Relaxed crystal structures

Bi2SI (R-3m), relaxed in r2SCAN+rVV10:
{"group": "R-3m", "cell": {"a": 4.204, "c": 53.554}, "sites": [["Bi", "6c", 0, 0, 0.0492], ["Bi", "6c", 0, 0, 0.1831], ["S", "6c", 0, 0, 0.3083], ["I", "6c", 0, 0, 0.4231]]}

Sr3Bi4I2 (I4/mmm), relaxed in r2SCAN+rVV10:
{"group": "I4/mmm", "cell": {"a": 4.6, "c": 30.657}, "sites": [["Sr", "2a", 0, 0, 0], ["Bi", "8g", 0, 0.5, 0.0862], ["Sr", "4e", 0, 0, 0.3263], ["I", "4e", 0, 0, 0.2102]]}

Ba3Bi4I2 (I4/mmm), relaxed in r2SCAN+rVV10:
{"group": "I4/mmm", "cell": {"a": 4.676, "c": 32.334}, "sites": [["Ba", "2a", 0, 0, 0], ["Bi", "8g", 0, 0.5, 0.0867], ["Ba", "4e", 0, 0, 0.1737], ["I", "4e", 0, 0, 0.2889]]}

SrBiI (Imm2), relaxed in r2SCAN+rVV10:
{"group": "Imm2", "cell": {"a": 20.082, "b": 4.573, "c": 4.62}, "sites": [["Bi", "2a", 0, 0, 0.52], ["Bi", "2b", 0, 0.5, 0.9755], ["Sr", "4c", 0.1336, 0, 0.0076], ["I", "4c", 0.3104, 0, 0.0061]]}

CaBiI (I4/mmm), relaxed in r2SCAN+rVV10:
{"group": "I4/mmm", "cell": {"a": 4.482, "c": 19.313}, "sites": [["Bi", "4c", 0, 0.5, 0], ["Ca", "4e", 0, 0, 0.1335], ["I", "4e", 0, 0, 0.3108]]}

CaBiI (P21/m), relaxed in optB88-vdW:
{"group": "P2_1/m", "cell": {"a": 4.53, "b": 4.53, "c": 9.593, "beta": 89.97}, "sites": [["Bi", "2e", 0.7649, 0.25, 0.0057], ["Ca", "2e", 0.2538, 0.25, 0.2688], ["I", "2e", 0.2493, 0.25, 0.6214]]}

CaBiI (C2/m), relaxed in r2SCAN+rVV10:
{"group": "C2/m", "cell": {"a": 9.475, "b": 4.401, "c": 11.961, "beta": 112.75}, "sites": [["Bi", "4i", 0.3343, 0, 0.0853], ["Ca", "4i", 0.7009, 0, 0.2252], ["I", "4i", 0.0789, 0, 0.3596]]}

CaBiI (Cmcm), relaxed in r2SCAN+rVV10:
{"group": "Cmcm", "cell": {"a": 4.377, "b": 22.704, "c": 4.404}, "sites": [["Ca", "4c", 0, 0.1373, 0.25], ["Bi", "4c", 0, 0.7501, 0.25], ["I", "4c", 0, 0.4184, 0.25]]}
